Relaxed surfaces of TiTc2Si (Fm-3m)

Miller indices refer to the conventional cell with roughly a = 6.0 Å. A slab's termination, or an adsorbate's site, needn't be the most stable one. Unless it was free, the lattice is the bulk crystal's, which may come from another functional.

A (110) slab (7 Si, 14 Tc and 7 Ti atoms), relaxed in r2SCAN:
28
Lattice="4.2653 0 0 0 6.032 0 0 0 27.4958" pbc="T T F"
Ti 0 0 7.375
Tc 2.133 1.589 7.394
Si 0 3.016 7.441
Tc 2.133 4.443 7.394
Si 2.133 0 9.471
Tc 0 1.494 9.477
Ti 2.133 3.016 9.51
Tc 0 4.538 9.477
Ti 0 0 11.616
Tc 2.133 1.506 11.612
Si 0 3.016 11.63
Tc 2.133 4.526 11.612
Si 2.133 0 13.748
Tc 0 1.509 13.748
Ti 2.133 3.016 13.748
Tc 0 4.523 13.748
Ti 0 0 15.88
Tc 2.133 1.506 15.884
Si 0 3.016 15.865
Tc 2.133 4.526 15.884
Si 2.133 0 18.025
Tc 0 1.494 18.019
Ti 2.133 3.016 17.986
Tc 0 4.538 18.019
Ti 0 0 20.121
Tc 2.133 1.589 20.101
Si 0 3.016 20.055
Tc 2.133 4.443 20.101

A (100) slab (5 Si, 10 Tc and 5 Ti atoms), relaxed in r2SCAN with the first 8 atoms held:
20
Lattice="4.2653 0 0 0 4.2653 0 0 0 28.272" pbc="T T F"
Ti 0 0 11.874
Si 2.133 2.133 11.874
Tc 2.133 0 13.382
Tc 0 2.133 13.382
Si 0 0 14.89
Ti 2.133 2.133 14.89
Tc 2.133 0 16.398
Tc 0 2.133 16.398
Tc 1.683 0 7.382
Tc 0.292 2.133 7.442
Ti 2.287 2.133 8.85
Si 4.17 0 8.973
Tc 2.09 0 10.315
Tc 0.065 2.133 10.33
Ti 0 0 17.873
Si 2.133 2.133 17.895
Tc 2.133 0 19.471
Tc 0 2.133 19.472
Si 4.265 0 20.673
Ti 2.132 2.133 20.844

A (210) slab (16 Si, 32 Tc and 16 Ti atoms), relaxed in r2SCAN:
64
Lattice="6.032 0 0 0 13.4879 0 0 0 25.4903" pbc="T T F"
Tc 1.295 2.208 7.588
Tc 4.737 2.208 7.588
Si 3.016 0.192 8.068
Ti 3.016 6.562 8.142
Ti 0 13.403 8.058
Si 0 6.558 8.236
Tc 1.384 4.526 8.626
Tc 4.648 4.526 8.626
Tc 1.653 11.515 8.739
Tc 4.379 11.515 8.739
Ti 0 9.552 9.286
Ti 3.016 2.636 9.475
Si 3.016 9.429 9.47
Si 0 2.609 9.635
Tc 1.491 0.636 10.048
Tc 4.541 0.636 10.048
Tc 1.523 7.41 9.951
Tc 4.509 7.41 9.951
Ti 0 5.383 10.73
Si 3.016 5.377 10.671
Si 0 12.119 10.74
Ti 3.016 12.145 10.807
Tc 1.526 3.378 11.413
Tc 4.506 3.378 11.413
Tc 1.484 10.118 11.357
Tc 4.548 10.118 11.357
Ti 3.016 8.13 12.048
Ti 0 1.316 12.089
Si 3.016 1.327 12.104
Si 0 8.117 12.052
Tc 1.516 6.093 12.691
Tc 4.516 6.093 12.691
Tc 1.5 12.79 12.799
Tc 4.532 12.79 12.799
Si 0 4.069 13.386
Ti 3.016 4.079 13.401
Ti 0 10.754 13.442
Si 3.016 10.766 13.439
Tc 1.49 2.018 14.078
Tc 4.542 2.018 14.078
Tc 1.532 8.765 14.133
Tc 4.5 8.765 14.133
Ti 0 6.738 14.684
Si 0 0.018 14.819
Ti 3.016 0.012 14.761
Si 3.016 6.764 14.75
Tc 1.525 4.759 15.443
Tc 4.507 4.759 15.443
Tc 1.493 11.473 15.539
Tc 4.539 11.473 15.539
Si 3.016 2.787 15.855
Ti 0 2.759 16.016
Si 0 9.455 16.021
Ti 3.016 9.331 16.204
Tc 1.363 7.368 16.751
Tc 4.669 7.368 16.751
Tc 1.632 0.869 16.864
Tc 4.4 0.869 16.864
Ti 0 12.321 17.348
Si 3.016 12.325 17.254
Si 0 5.203 17.422
Ti 3.016 5.481 17.432
Tc 1.721 3.188 17.902
Tc 4.311 3.188 17.902

A (311) slab (14 Si, 28 Tc and 14 Ti atoms), relaxed in r2SCAN:
56
Lattice="7.3876 0 0 2.4625 8.1673 0 0 0 27.431" pbc="T T F"
Ti 7.333 0.015 7.632
Tc 6.626 4.648 8.07
Tc 4.828 0.797 8.192
Si 2.361 1.525 8.369
Si 3.616 5.617 8.416
Tc 7.337 2.307 8.774
Tc 8.523 6.272 8.783
Ti 5.96 6.956 8.899
Ti 4.723 3.189 8.982
Tc 2.293 3.79 9.473
Tc 3.695 7.805 9.637
Si 6.283 0.339 10.198
Si 7.359 4.462 10.313
Tc 3.805 1.054 10.416
Tc 4.95 5.196 10.504
Ti 1.244 1.881 11.01
Ti 2.448 5.935 11.009
Tc 6.092 2.582 11.373
Tc 7.341 6.738 11.361
Si 3.677 3.342 11.887
Si 4.935 7.417 11.965
Tc 0.024 0 12.38
Tc 1.247 4.075 12.369
Ti 4.908 0.751 12.805
Ti 6.143 4.828 12.797
Tc 2.468 1.489 13.246
Tc 3.681 5.566 13.241
Si 7.388 2.227 13.715
Si 8.619 6.311 13.715
Tc 4.919 2.966 14.185
Tc 6.169 7.056 14.19
Ti 2.479 3.704 14.626
Ti 3.707 7.794 14.634
Tc 6.141 0.38 15.062
Tc 7.364 4.455 15.051
Si 3.71 1.113 15.544
Si 4.915 5.206 15.466
Tc 1.295 1.873 16.058
Tc 2.509 5.884 16.07
Ti 6.144 2.574 16.421
Ti 7.402 6.687 16.422
Tc 4.9 7.426 16.927
Tc 3.583 3.401 17.015
Si 2.491 8.161 17.118
Si 8.492 4.116 17.233
Tc 6.155 4.817 17.794
Tc 5.094 0.665 17.958
Ti 2.665 1.266 18.449
Ti 3.89 5.666 18.532
Tc 8.715 6.35 18.648
Tc 7.438 2.148 18.657
Si 6.234 7.006 19.015
Si 5.027 2.93 19.062
Tc 2.56 3.658 19.239
Tc 3.224 7.974 19.361
Ti 7.442 4.44 19.799

A (111) slab (10 Si, 20 Tc and 10 Ti atoms), relaxed in r2SCAN with the first 22 atoms held:
40
Lattice="4.2653 0 0 0 7.3876 0 0 0 32.1128" pbc="T T F"
Si 2.133 1.231 11.703
Si 0 4.925 11.703
Tc 0 0 12.574
Tc 2.133 3.694 12.574
Ti 0 2.463 13.444
Ti 2.133 6.156 13.444
Tc 2.133 1.231 14.315
Tc 0 4.925 14.315
Si 0 0 15.186
Si 2.133 3.694 15.186
Tc 0 2.463 16.056
Tc 2.133 6.156 16.056
Ti 2.133 1.231 16.927
Ti 0 4.925 16.927
Tc 0 0 17.798
Tc 2.133 3.694 17.798
Si 0 2.463 18.668
Si 2.133 6.156 18.668
Tc 2.133 1.231 19.539
Tc 0 4.925 19.539
Ti 0 0 20.41
Ti 2.133 3.694 20.41
Tc 0 0.049 7.727
Si 0 2.575 8.419
Si 2.133 6.066 8.358
Tc 2.133 1.112 8.836
Tc 0 5.021 8.974
Ti 2.133 3.663 9.823
Ti 0 0.014 10.105
Tc 2.133 6.145 10.848
Tc 0 2.486 10.863
Tc 0 2.421 21.406
Tc 2.133 6.191 21.38
Si 0 4.887 21.923
Si 2.133 1.28 22.138
Tc 0 7.25 22.987
Tc 2.133 3.853 23.131
Ti 0 2.148 23.866
Ti 2.133 6.4 24.028
Tc 0 4.838 24.272

A (331) slab (16 Si, 32 Tc and 16 Ti atoms), relaxed in r2SCAN with the first 22 atoms held:
64
Lattice="8.5305 0 0 2.1326 9.2959 0 0 0 25.7707" pbc="T T F"
Ti 4.265 6.85 11.156
Ti 8.531 6.85 11.156
Tc 2.133 5.382 11.501
Tc 6.398 5.382 11.501
Si 4.265 3.914 11.847
Si 8.531 3.914 11.847
Tc 2.133 2.446 12.193
Tc 6.398 2.446 12.193
Ti 4.265 0.979 12.539
Ti 8.531 0.979 12.539
Tc 4.265 8.807 12.885
Tc 8.531 8.807 12.885
Si 2.133 7.339 13.231
Si 6.398 7.339 13.231
Tc 4.265 5.871 13.577
Tc 8.531 5.871 13.577
Ti 2.133 4.403 13.923
Ti 6.398 4.403 13.923
Tc 4.265 2.936 14.269
Tc 8.531 2.936 14.269
Si 2.133 1.468 14.615
Si 6.398 1.468 14.615
Tc 6.39 4.366 7.708
Si 4.268 2.815 7.877
Si 8.517 2.811 7.882
Tc 2.129 1.514 8.083
Tc 6.395 1.533 8.087
Ti 2.136 9.268 8.43
Ti 6.393 9.277 8.437
Tc 4.246 7.699 8.789
Tc 8.554 7.754 8.781
Tc 4.402 4.994 9.221
Tc 8.407 4.97 9.234
Si 2.116 6.338 9.172
Si 6.418 6.498 9.196
Ti 2.136 3.528 9.64
Ti 6.401 3.329 9.884
Tc 4.231 1.941 10.153
Tc 8.564 1.936 10.153
Si 2.125 0.497 10.457
Si 6.405 0.481 10.457
Tc 2.134 8.324 10.798
Tc 6.396 8.352 10.809
Tc 4.261 0.01 14.962
Tc 8.535 0.045 14.982
Ti 8.543 7.857 15.212
Ti 4.257 7.838 15.303
Tc 2.091 6.346 15.7
Tc 6.448 6.353 15.699
Si 4.279 5.008 15.759
Si 8.531 4.856 15.937
Tc 6.231 3.479 16.45
Tc 2.316 3.499 16.455
Ti 4.282 1.761 16.715
Ti 8.531 2.039 16.693
Tc 2.104 0.436 17.039
Tc 6.461 0.408 17.005
Si 2.243 8.316 17.324
Si 6.287 8.327 17.334
Tc 8.53 7.098 17.618
Tc 4.266 6.703 17.653
Tc 4.248 4.182 17.971
Ti 6.741 5.544 18.01
Ti 1.777 5.551 18.02

A (211) slab (9 Si, 18 Tc and 9 Ti atoms), relaxed in r2SCAN:
36
Lattice="4.2653 0 0 0 10.4477 0 0 0 24.5502" pbc="T T F"
Ti 0 0.473 7.259
Tc 0 2.802 7.497
Si 0 5.418 7.515
Tc 0 8.131 7.693
Tc 2.133 4.209 8.438
Tc 2.133 9.46 8.477
Si 2.133 1.701 8.579
Ti 2.133 6.802 8.579
Tc 0 0.852 9.689
Tc 0 6.127 9.832
Ti 0 3.478 9.874
Si 0 8.689 10.002
Ti 2.133 0 10.981
Tc 2.133 2.602 11.024
Tc 2.133 7.806 11.025
Si 2.133 5.184 11.057
Si 0 1.741 12.275
Tc 0 4.32 12.286
Ti 0 6.965 12.275
Tc 0 9.61 12.264
Tc 2.133 0.881 13.527
Tc 2.133 6.124 13.526
Si 2.133 8.746 13.493
Ti 2.133 3.483 13.569
Si 0 5.241 14.548
Ti 0 0.005 14.676
Tc 0 7.803 14.718
Tc 0 2.631 14.861
Si 2.133 1.781 15.972
Ti 2.133 7.128 15.972
Tc 2.133 4.47 16.073
Tc 2.133 9.721 16.113
Tc 0 5.799 16.857
Si 0 8.512 17.035
Tc 0 0.681 17.053
Ti 0 3.01 17.291

A (221) slab (22 Si, 44 Tc and 22 Ti atoms), relaxed in r2SCAN:
88
Lattice="8.5305 0 0 0 12.7958 0 0 0 25.7586" pbc="T T F"
Tc 8.473 7.819 7.705
Tc 2.159 1.215 7.841
Ti 4.594 12.614 7.9
Ti 8.238 12.683 7.924
Si 6.385 6.331 8.041
Si 2.102 6.372 8.034
Tc 4.286 5.045 8.349
Tc 8.494 5.076 8.39
Tc 2.161 11.508 8.414
Tc 6.389 11.169 8.486
Ti 6.385 3.506 8.835
Ti 2.134 3.749 8.841
Si 4.191 9.913 8.924
Si 0.103 10.058 8.945
Tc 2.047 8.581 9.191
Tc 6.524 8.584 9.182
Tc 4.085 2.038 9.258
Tc 0.182 2.079 9.255
Ti 4.279 7.199 9.694
Si 6.396 0.75 9.878
Ti 0.002 7.034 10.007
Si 2.125 0.605 10.145
Tc 4.314 12.096 10.313
Tc 8.484 12.121 10.327
Tc 2.164 5.697 10.411
Tc 6.372 5.666 10.399
Si 4.278 4.291 10.825
Ti 2.142 10.671 10.841
Si 8.521 4.279 10.893
Ti 6.4 10.636 10.95
Tc 6.397 2.844 11.274
Tc 2.135 2.855 11.324
Tc 4.264 9.221 11.341
Tc -0.001 9.228 11.364
Si 2.148 7.846 11.848
Ti 4.267 1.439 11.852
Ti 8.525 1.455 11.874
Si 6.389 7.828 11.874
Tc 6.393 0.026 12.342
Tc 4.266 6.414 12.319
Tc 0.001 6.391 12.447
Tc 2.133 12.775 12.453
Ti 2.133 4.976 12.879
Ti 6.398 4.976 12.879
Si 4.289 11.366 12.871
Si 8.506 11.382 12.888
Tc 4.264 3.561 13.312
Tc 2.132 9.973 13.306
Tc 8.529 3.538 13.439
Tc 6.402 9.926 13.416
Si 2.117 2.106 13.911
Si 6.407 2.124 13.884
Ti 4.271 8.497 13.885
Ti 8.528 8.514 13.907
Tc 0.001 0.731 14.417
Tc 4.266 0.724 14.394
Tc 2.131 7.098 14.434
Tc 6.398 7.108 14.484
Ti 6.396 12.112 14.809
Si 4.275 5.673 14.866
Si 8.518 5.661 14.934
Ti 2.123 12.077 14.918
Tc 2.101 4.255 15.347
Tc 6.424 4.286 15.359
Tc 4.312 10.627 15.431
Tc 8.482 10.652 15.446
Si 2.14 9.347 15.614
Ti 4.263 2.918 15.752
Si 6.399 9.202 15.88
Ti 8.517 2.754 16.064
Tc 0.18 7.914 16.5
Tc 4.083 7.874 16.503
Tc 2.218 1.371 16.568
Tc 6.271 1.368 16.576
Si 0.075 0.039 16.835
Si 4.162 12.69 16.814
Ti 2.131 6.204 16.918
Ti 6.41 6.446 16.924
Tc 2.105 11.24 17.345
Tc 6.407 11.579 17.273
Tc 4.301 4.877 17.369
Tc 8.51 4.908 17.41
Si 2.163 3.58 17.725
Si 6.41 3.621 17.717
Ti 4.558 10.065 17.835
Tc 2.106 8.738 17.918
Ti 8.201 10.134 17.858
Tc 4.323 2.133 18.053
